Relaxed surfaces of NiZnP (P4/nmm)

Miller indices refer to the conventional cell with roughly a = 3.8 Å, c = 5.3 Å. A slab's termination, or an adsorbate's site, needn't be the most stable one. Unless it was free, the lattice is the bulk crystal's, which may come from another functional.

A (111) slab (10 Ni, 10 P and 10 Zn atoms), relaxed in r2SCAN:
30
Lattice="5.3862 0 0 2.6931 6.0171 0 0 0 24.8434" pbc="T T F"
P 2.693 5.317 7.024
Zn 5.386 5.611 7.291
Ni 3.97 3.634 7.748
Ni 6.802 3.634 7.748
Zn 5.386 1.548 7.751
P 2.693 1.803 8.148
P 5.386 4.08 9.418
Zn 2.693 4.619 9.588
Ni 1.358 2.386 10.048
Ni 4.028 2.386 10.048
Zn 2.693 0.257 10.346
P 5.386 0.649 10.652
P 2.693 2.986 11.825
Zn 5.386 3.298 12.018
Ni 1.385 1.196 12.422
Ni 4.001 1.196 12.422
Zn 2.693 5.111 12.826
P 5.386 5.423 13.019
P 5.386 1.742 14.191
Zn 2.693 2.135 14.497
Ni 1.358 0.005 14.796
Ni 4.028 0.005 14.796
Zn 5.386 3.79 15.255
P 2.693 4.328 15.426
P 2.693 0.588 16.695
Zn 5.386 0.843 17.093
Ni 4.109 4.775 17.095
Ni 6.663 4.775 17.095
Zn 2.693 2.798 17.553
P 5.386 3.092 17.819

A (101) slab (10 Ni, 10 P and 10 Zn atoms), relaxed in r2SCAN:
30
Lattice="3.8086 0 0 0 6.5923 0 0 0 29.0995" pbc="T T F"
Zn 0.952 0.724 7.367
Ni 0.952 4.974 7.852
P 2.856 5.993 8.153
P 0.952 2.817 8.297
Ni 2.856 3.832 9.069
Zn 2.856 1.33 9.598
Zn 0.952 5.191 10.247
Ni 0.952 2.717 10.618
P 2.856 3.799 11.427
P 0.952 0.573 11.465
Ni 2.856 1.643 12.204
Zn 2.856 5.735 12.787
Zn 0.952 3.042 13.197
Ni 0.952 0.545 13.762
P 2.856 1.611 14.537
P 0.952 4.964 14.563
Ni 2.856 6.03 15.337
Zn 2.856 3.533 15.902
Zn 0.952 0.84 16.313
Ni 0.952 4.932 16.896
P 2.856 6.002 17.635
P 0.952 2.776 17.673
Ni 2.856 3.858 18.482
Zn 2.856 1.384 18.852
Zn 0.952 5.245 19.501
Ni 0.952 2.743 20.03
P 2.856 3.758 20.803
P 0.952 0.582 20.947
Ni 2.856 1.601 21.248
Zn 2.856 5.851 21.733

A (100) slab (8 Ni, 8 P and 8 Zn atoms), relaxed in r2SCAN:
24
Lattice="3.8086 0 0 0 5.3808 0 0 0 27.3101" pbc="T T F"
P 0.952 1.186 6.86
Zn 0.952 3.599 7.028
Ni 2.856 0.049 7.172
Zn 2.856 1.736 8.876
P 2.856 4.055 8.885
Ni 0.952 5.376 8.903
Ni 2.856 0.013 10.781
P 0.952 1.329 10.815
Zn 0.952 3.676 10.796
Ni 0.952 0.008 12.689
Zn 2.856 1.718 12.704
P 2.856 4.075 12.704
P 0.952 1.306 14.606
Zn 0.952 3.663 14.606
Ni 2.856 5.373 14.621
Zn 2.856 1.705 16.514
P 2.856 4.052 16.495
Ni 0.952 5.368 16.529
Ni 2.856 0.005 18.407
P 0.952 1.326 18.425
Zn 0.952 3.645 18.434
Ni 0.952 5.332 20.138
Zn 2.856 1.782 20.282
P 2.856 4.195 20.45

A (211) slab (14 Ni, 14 P and 14 Zn atoms), relaxed in r2SCAN:
42
Lattice="6.5923 0 0 -2.1916 7.2912 0 0 0 25.3645" pbc="T T F"
P 3.72 6.209 7.118
Ni 1.653 5.629 7.673
Zn -0.913 5.064 7.77
Zn 0.66 0.979 7.985
Ni 4.89 0.49 8.337
P 1.385 3.56 8.312
Zn 3.583 2.588 8.517
P 0.523 7.256 8.62
Ni -0.61 2.846 9.072
Zn 3.071 5.601 9.6
Ni 0.48 5.089 9.887
P 5.925 0.887 10.285
P 4.927 4.401 10.297
Ni 3.798 0.14 10.703
Zn -0.879 6.996 10.846
Zn 0.9 2.958 11.088
Ni 4.974 2.48 11.531
P 2.781 1.814 11.845
P 1.623 5.471 11.873
Ni -0.507 4.813 12.304
Zn 3.555 4.334 12.55
Zn 5.229 0.311 12.814
Ni 0.507 7.123 13.061
P -0.59 2.832 13.52
P -1.623 6.466 13.491
Ni 3.81 2.165 13.833
Zn 1.292 1.687 14.277
Zn 0.879 4.941 14.518
Ni 4.986 4.506 14.661
P 3.857 0.245 15.067
P 2.859 3.759 15.079
Ni -0.48 6.848 15.478
Zn 3.521 6.336 15.765
Ni 2.801 1.8 16.293
P -0.523 4.681 16.744
Zn 5.201 2.058 16.847
Ni 3.894 4.156 17.028
P 0.807 1.086 17.053
Zn 1.532 3.666 17.38
Zn 0.913 6.873 17.594
Ni -1.653 6.308 17.691
P 2.873 5.728 18.246
